Relaxed structures from a DFT study of interstitial P in GaAl7N8 (Cm)

They can include metastable forms and reference structures, such as a clean host or a free molecule. Learned potentials proposed many of the starting structures, and made any amorphous part.

A periodic cell (Al28Ga4N32P, charge -1), relaxed in DD-RSH-CAM:
65
Lattice="-5.0094 -6.2314 -5.3961 5.0094 -6.2314 5.3961 -5.0098 -6.2314 5.3975" pbc="T T T"
Al -5.011 -7.809 -2.718
Al -2.59 -6.237 -2.245
N -4.367 -9.331 -1.838
Al -2.485 -9.309 -1.803
N -4.425 -6.238 -1.85
Al -2.484 -3.165 -1.801
P -1.64 -6.222 -0.323
N -6.975 -9.346 -0.061
Ga -5.058 -9.443 -0.039
N -1.933 -9.383 0.026
Al -0.009 -9.289 0.024
Al -0.012 -3.187 0.025
N -1.934 -3.081 0.027
Al -4.735 -6.238 0.115
Al -7.548 -10.885 0.763
N -2.878 -6.242 0.831
N -4.394 -10.987 0.899
Al -2.509 -10.947 0.891
N 0.587 -10.874 0.884
N 0.588 -1.6 0.884
N -4.58 -7.966 0.993
N 0.787 -7.888 0.99
N 0.788 -4.588 0.99
Al -2.669 -7.994 1.062
Al -2.665 -4.483 1.055
N -6.911 -14.081 2.503
N -6.91 -10.856 2.501
Al -5.01 -13.996 2.683
N -1.883 -14.021 2.674
Al -5.009 -10.939 2.682
N -1.883 -10.914 2.674
Al -0.001 -10.897 2.679
Al 0.038 -7.823 2.695
Al 0.037 -4.652 2.694
N -1.86 -4.577 2.749
N -1.859 -7.898 2.752
Al -5.051 -7.838 2.761
Al -2.486 -6.237 3.445
N -4.268 -12.467 3.508
N -4.388 -6.237 3.519
N -4.437 -15.535 3.622
Al -2.528 -15.526 3.595
Al -2.385 -12.468 3.591
N -4.437 -9.402 3.623
Al -2.527 -9.412 3.598
N 0.643 -9.375 3.559
N 0.576 -6.237 3.582
Al 2.479 -6.237 3.604
N -1.964 -9.36 5.337
N -1.94 -6.237 5.306
N -1.833 -12.469 5.42
Ga -0.047 -9.263 5.358
Ga -5.015 -6.237 5.362
Al -0.031 -6.237 5.371
N 3.063 -6.234 5.382
Ga -4.529 -12.47 5.459
Al -2.539 -7.821 6.16
Al -2.345 -14.055 6.341
Al -2.346 -10.883 6.341
Al 2.499 -7.754 6.288
N 0.614 -7.717 6.297
N 0.433 -10.741 6.387
N -1.903 -14.03 8.173
N -1.901 -10.907 8.173
Al -0.039 -10.868 8.155

A periodic cell (Al28Ga4N32P, charge -2, net moment 1 μB), relaxed in DD-RSH-CAM:
65
Lattice="-5.0094 -6.2314 -5.3961 5.0094 -6.2314 5.3961 -5.0098 -6.2314 5.3975" pbc="T T T"
Al -5.012 -7.803 -2.71
Al -2.638 -6.237 -2.401
N -4.37 -9.336 -1.832
Al -2.478 -9.318 -1.798
N -4.476 -6.238 -1.807
Al -2.477 -3.156 -1.796
P -1.695 -6.223 -0.413
Ga -5.077 -9.455 -0.025
N -6.992 -9.384 -0.037
N -1.936 -9.384 0.026
Al -0.014 -9.28 0.018
Al -0.016 -3.195 0.019
N -1.937 -3.08 0.028
Al -4.752 -6.238 0.119
Al -7.567 -10.976 0.821
N -2.888 -6.243 0.797
N -4.374 -10.99 0.899
Al -2.495 -10.944 0.901
N 0.548 -10.845 0.88
N 0.549 -1.629 0.88
N -4.583 -7.973 0.999
Al -2.669 -7.988 1.044
N 0.772 -7.874 0.983
N 0.773 -4.601 0.983
Al -2.664 -4.491 1.036
N -6.849 -14.156 2.53
N -6.848 -10.78 2.528
Al -4.99 -14.01 2.688
N -1.887 -14.03 2.69
Al -4.989 -10.925 2.687
N -1.886 -10.906 2.69
Al -0.002 -10.903 2.687
N -1.854 -7.896 2.728
Al 0.041 -7.822 2.693
Al 0.041 -4.653 2.692
N -1.854 -4.579 2.725
Al -5.048 -7.841 2.765
Al -2.47 -6.237 3.43
N -4.254 -12.467 3.506
N -4.38 -6.237 3.524
N -4.414 -15.546 3.628
Al -2.517 -15.547 3.612
Al -2.374 -12.468 3.609
N -4.413 -9.39 3.63
Al -2.517 -9.39 3.615
N 0.64 -9.371 3.565
N 0.599 -6.237 3.57
Al 2.491 -6.237 3.607
N -1.878 -6.237 5.227
Ga -4.591 -12.47 5.443
N -1.839 -12.469 5.439
N -1.981 -9.322 5.361
Ga -0.065 -9.251 5.372
Ga -5.003 -6.237 5.383
Al -0.005 -6.237 5.357
N 3.069 -6.235 5.389
Al -2.557 -7.73 6.217
Al -2.358 -14.067 6.343
Al -2.359 -10.871 6.343
Al 2.512 -7.757 6.298
N 0.633 -7.714 6.297
N 0.432 -10.735 6.392
N -1.902 -14.019 8.176
N -1.9 -10.917 8.175
Al -0.037 -10.865 8.159

A periodic cell (Al28Ga4N32P, charge -3), relaxed in DD-RSH-CAM:
65
Lattice="-5.0094 -6.2314 -5.3961 5.0094 -6.2314 5.3961 -5.0098 -6.2314 5.3975" pbc="T T T"
Al -5.026 -7.73 -2.726
N -4.37 -9.305 -1.907
N -4.44 -6.162 -1.867
Al -2.49 -9.325 -1.806
Al -2.574 -6.177 -1.848
N -6.836 -9.341 -0.089
Ga -4.934 -9.3 -0.064
N -2.131 -6.087 -0.056
Ga -0.106 -0.131 -0.114
N -6.931 -12.402 0.046
Al 0.041 -9.481 0.047
N -1.923 -9.366 -0.019
Al -4.955 -6.171 -0.024
N -1.942 -3.06 -0.017
Al -0.039 -3.005 -0.028
Al -5.036 -12.41 0.05
P 0.422 -7.409 0.71
N 0.468 -11.13 0.752
N -4.358 -10.872 0.875
Al -2.472 -10.891 0.906
N -4.315 -7.72 0.876
Al -2.361 -7.742 0.902
Al -2.58 -4.576 0.908
N 0.584 -4.454 0.902
N 0.592 -1.568 0.914
Al -7.666 -10.728 0.979
N 1.359 -9.298 1.822
Al -4.985 -10.811 2.606
Al 0.117 -10.7 2.612
N -6.911 -13.98 2.737
N -1.913 -13.983 2.686
N -6.832 -10.924 2.735
N -1.853 -10.83 2.689
Al -4.929 -7.753 2.654
Al -0.008 -4.666 2.67
N -1.9 -4.644 2.683
Al -4.999 -13.951 2.808
Al 0.036 -7.896 2.849
N -1.918 -7.774 2.77
N -4.325 -12.31 3.429
Al 2.363 -9.309 3.455
N -4.35 -6.233 3.524
N -4.404 -15.592 3.586
Al -2.496 -15.547 3.589
Al -2.433 -12.394 3.608
N -4.393 -9.304 3.585
Al -2.485 -9.324 3.634
Al -2.468 -6.196 3.634
Al 2.461 -6.226 3.584
N 0.569 -6.199 3.652
N 0.478 -9.333 3.949
Ga -5.244 -11.937 5.088
N -1.827 -12.417 5.394
N 2.969 -6.248 5.379
N -2.043 -9.31 5.482
Ga -0.123 -9.309 5.647
Al -2.543 -10.921 6.303
Al 2.44 -7.775 6.298
Al -2.537 -7.716 6.327
Al -2.445 -14.147 6.391
N 0.574 -10.92 6.411
N 0.566 -7.688 6.429
N -1.925 -10.896 8.11
Al -0.016 -10.918 8.143
N -1.768 -13.935 8.16

A periodic cell (Al28Ga4N32P, charge +5), relaxed in DD-RSH-CAM:
65
Lattice="-5.0094 -6.2314 -5.3961 5.0094 -6.2314 5.3961 -5.0098 -6.2314 5.3975" pbc="T T T"
Al -4.993 -7.907 -2.681
Al -7.453 -9.414 -1.837
N -4.316 -9.384 -1.776
Al -2.439 -9.387 -1.724
N -4.877 -6.332 -1.72
Al -2.41 -3.116 -1.744
N -1.899 -6.291 -0.142
N -6.971 -9.402 0.008
Ga -5.019 -9.361 0.02
N -1.893 -3.169 0.014
Ga 0.016 -0.045 0.035
Al -5.01 -6.29 0.123
Al -0.002 -3.134 0.073
N -1.763 -9.43 0.16
Al -2.616 -11.053 0.752
Al -7.441 -10.971 0.853
N -4.45 -10.982 0.898
Al -2.51 -7.816 0.876
Al -2.478 -4.699 0.896
N 0.567 -10.849 1.042
N 0.637 -7.896 0.955
N -4.359 -7.812 0.979
N 0.652 -4.646 0.972
N 0.647 -1.607 0.975
Al -0.891 -9.729 2.022
Al -4.856 -14.122 2.631
N -1.919 -14.089 2.687
Al -4.319 -10.889 2.718
N -2.271 -10.855 2.692
N -1.757 -7.961 2.667
Al -5.006 -7.81 2.743
N -1.843 -4.762 2.676
Al 0.055 -4.688 2.747
N -6.852 -13.95 2.832
N -7.228 -11.183 2.841
Al 0.189 -7.692 2.772
Al 0.92 -11.216 2.877
N -4.337 -15.629 3.539
N 0.569 -9.446 3.469
P -6.613 -12.511 3.623
Al -1.762 -12.463 3.606
N -4.934 -12.44 3.559
N -4.337 -6.275 3.595
Al -2.449 -6.278 3.596
Al 2.572 -6.251 3.598
N -4.45 -9.332 3.681
N 0.671 -6.21 3.652
Al -2.611 -9.258 3.814
Al -4.811 -15.596 5.272
Ga 0.005 -9.418 5.399
N -1.9 -6.291 5.405
Al -0.006 -6.285 5.407
N 3.096 -6.309 5.39
Ga -4.831 -12.477 5.532
N -1.943 -12.48 5.476
N -1.926 -9.347 5.504
Al -2.46 -14.066 6.311
N 0.659 -10.985 6.312
N 0.638 -7.808 6.271
Al 2.528 -7.846 6.3
Al -2.468 -10.919 6.378
Al -2.497 -7.786 6.365
N -1.897 -14.077 8.107
Al 0.059 -10.969 8.094
N -1.833 -10.903 8.157
